Relaxed structures: Pnma PtSi(100) on Fm-3m Co2FeAl(111)

2 cells of PtSi(100) on 3 of Co2FeAl(111), with [01-1] along [1-21]; the film is strained by +0.9% and −4.2% in the plane and +2.3% along its normal. The learned potential PET-MAD placed the film on the substrate, for up to three pairs of terminations. DFT then relaxed up to 6 Å on each side of the interface, with the rest of the substrate held and the rest of the film rigid, and the same atoms of each slab alone.

The strained slab of Pnma PtSi(100) alone (20 Pt and 20 Si atoms), relaxed in r2SCAN+rVV10:
40
Lattice="0 6.9121 0 -5.986 -3.456 0 0 0 26.88" pbc="T T F"
Si -5.878 -1.22 6.822
Si -2.885 3.965 6.818
Pt -2.079 1.909 7.696
Pt -5.069 3.635 7.697
Pt -4.792 0.66 7.877
Pt -1.798 5.847 7.873
Si -3.951 -1.344 8.718
Si -0.962 3.842 8.717
Si -0.903 0.477 9.513
Si -3.896 2.204 9.513
Pt -4.694 -2.638 10.63
Pt -1.701 2.546 10.63
Pt -5.034 0.227 10.724
Pt -2.042 5.411 10.723
Si -2.843 0.568 11.596
Si -5.836 2.296 11.596
Si -5.865 -1.214 12.467
Si -2.872 3.971 12.467
Pt -1.728 -0.959 13.525
Pt -4.721 0.769 13.525
Pt -2.067 1.917 13.451
Pt -5.06 3.645 13.451
Si -3.917 -1.286 14.507
Si -0.924 3.898 14.507
Si -0.949 0.405 15.378
Si -3.942 2.133 15.378
Pt -4.741 -2.706 16.273
Pt -1.748 2.478 16.273
Pt -5.081 0.166 16.364
Pt -2.088 5.35 16.364
Si -2.887 0.509 17.449
Si -5.88 2.237 17.449
Si -5.858 -1.18 18.26
Si -2.865 4.004 18.26
Pt -2.026 2.004 19.143
Pt -5.019 3.732 19.143
Pt -1.746 -0.969 19.268
Pt -4.739 0.759 19.268
Si -3.924 -1.286 20.142
Si -0.931 3.898 20.142

The interface (12 Al, 24 Co, 12 Fe, 20 Pt and 20 Si atoms), relaxed in r2SCAN+rVV10:
88
Lattice="0 6.9121 0 -5.986 -3.456 0 0 0 40.32" pbc="T T F"
Co -3.991 0 6.812
Co 0 0 6.812
Co -1.995 3.456 6.812
Al -3.991 -2.304 7.627
Al -1.995 1.152 7.627
Al 0 4.608 7.627
Co -1.995 -1.152 8.442
Co -3.991 2.304 8.442
Co 0 2.304 8.442
Fe -3.991 0 9.256
Fe 0 0 9.256
Fe -1.995 3.456 9.256
Co -3.991 -2.304 10.071
Co -1.995 1.152 10.071
Co 0 4.608 10.071
Al -1.995 -1.152 10.886
Al -3.991 2.304 10.886
Al 0 2.304 10.886
Co -3.991 0 11.7
Co 0 0 11.7
Co -1.995 3.456 11.7
Fe -3.991 -2.304 12.515
Fe -1.995 1.152 12.515
Fe 0 4.608 12.515
Co -1.995 -1.152 13.329
Co -3.991 2.304 13.329
Co 0 2.304 13.329
Al -3.99 0.004 14.143
Al -0.001 0 14.126
Al -1.993 3.456 14.145
Co -3.991 -2.304 14.96
Co -5.984 1.157 14.978
Co -1.996 1.153 14.981
Fe -5.985 -1.142 15.748
Fe -2.005 -1.155 15.766
Fe -3.981 2.303 15.775
Co -3.995 0.009 16.621
Co -0.01 -0.001 16.561
Co -1.981 3.458 16.622
Al -5.98 1.174 17.446
Al -4.006 4.591 17.379
Al -1.991 1.155 17.457
Co -5.967 -1.152 18.179
Co -2.064 -1.152 18.25
Co -3.947 2.324 18.285
Fe -0.073 6.805 18.877
Fe -4.058 0.035 19.015
Fe -1.835 3.591 19.048
Si -3.98 3.924 19.98
Si -0.801 1.847 20.23
Pt -3.106 1.763 20.947
Pt -2.639 -1.234 20.972
Pt -5.686 0.431 21.149
Pt -5.946 3.381 21.356
Si -1.891 3.651 22.023
Si -4.781 -1.515 22.135
Si -1.885 0.197 22.849
Si -4.833 1.881 22.94
Pt -2.638 2.256 23.867
Pt -2.997 5.139 23.928
Pt -5.651 -2.922 24.028
Pt -5.972 -0.045 24.004
Si -3.782 0.274 24.95
Si -0.826 5.456 24.947
Si -0.814 1.989 25.767
Si -3.807 3.717 25.767
Pt -2.662 -1.213 26.824
Pt -5.655 0.515 26.824
Pt -3.002 1.663 26.75
Pt -0.009 6.847 26.75
Si -4.851 -1.54 27.806
Si -1.858 3.644 27.806
Si -1.884 0.151 28.678
Si -4.877 1.879 28.678
Pt -5.675 -2.96 29.573
Pt -2.682 2.224 29.573
Pt -0.029 3.368 29.664
Pt -3.022 5.096 29.664
Si -3.821 0.255 30.748
Si -0.828 5.439 30.748
Si -0.806 2.022 31.559
Si -3.799 3.75 31.559
Pt -5.954 -3.434 32.443
Pt -2.961 1.75 32.443
Pt -2.68 -1.223 32.567
Pt -5.673 0.505 32.567
Si -4.858 -1.54 33.441
Si -1.865 3.644 33.441
